Computed properties of Y7Ir2Te2 (Imm2)

Y7Ir2Te2 was derived from Y7Co2Te2 (Imm2; itself a constructed crystal) by replacing Co by Ir.

VASP relaxed the cell in r2SCAN, with PBE PAW potentials (Y_sv, Te, Ir), a 450 eV cutoff, Gaussian smearing of 0.1 eV. That geometry also served for N12 (VASP). A copy was also relaxed with PBEsol (VASP) and the machine-learned potential MACE-MPA-0.

Computing times, on virtual CPUs of a shared Intel Xeon server
Method | k-points | One run
r2SCAN (VASP) | 8×8×8 | not given
r2SCAN (GPAW) | 8×8×8 | 44 min on 8 CPUs
PBEsol (VASP) | 8×8×8 | not given
N12 (VASP) | 8×8×8 | not given
MACE-MPA-0 | n/a | under 1 s on 1 CPU
One run is the wall time to compute the 11-atom cell from scratch, at fixed geometry with those k-points, plus any analysis of its bands, orbitals and charges, which differs between methods.

N12 is a nonseparable gradient functional of the Minnesota family, fitted to molecules and solids. The density of states is a broadened average over interpolated bands, and can be 20% or more from the value at the Fermi level itself.

{"space_group": "Imm2 (No. 44)", "abc_angstrom": [3.967, 15.741, 9.527], "angles": [90, 90, 90], "sites": [["Ir", "4d", 0, 0.2391, 0.9248], ["Y", "2a", 0, 0, 0.0005], ["Y", "4d", 0, 0.1305, 0.414], ["Y", "4d", 0, 0.314, 0.6246], ["Y", "4d", 0, 0.3549, 0.2678], ["Te", "2a", 0, 0, 0.6616], ["Te", "2b", 0.5, 0, 0.2597]]}

Method | Formation energy (eV/atom) | Volume per atom (Å³) | Bulk modulus (GPa) | Density of states within 0.4 eV of E_F (states/eV per atom)
r2SCAN | −1.057 | 27.04 | n/a | 0.74
PBEsol | −0.928 | 25.87 | n/a | 0.81
MACE-MPA-0 | −0.932 | 27.00 | 68 | n/a
N12 | n/a | n/a | n/a | 0.84

It has no band gap in r2SCAN.

At 0 K, MACE-MPA-0 finds no imaginary vibration in a supercell of 44 atoms.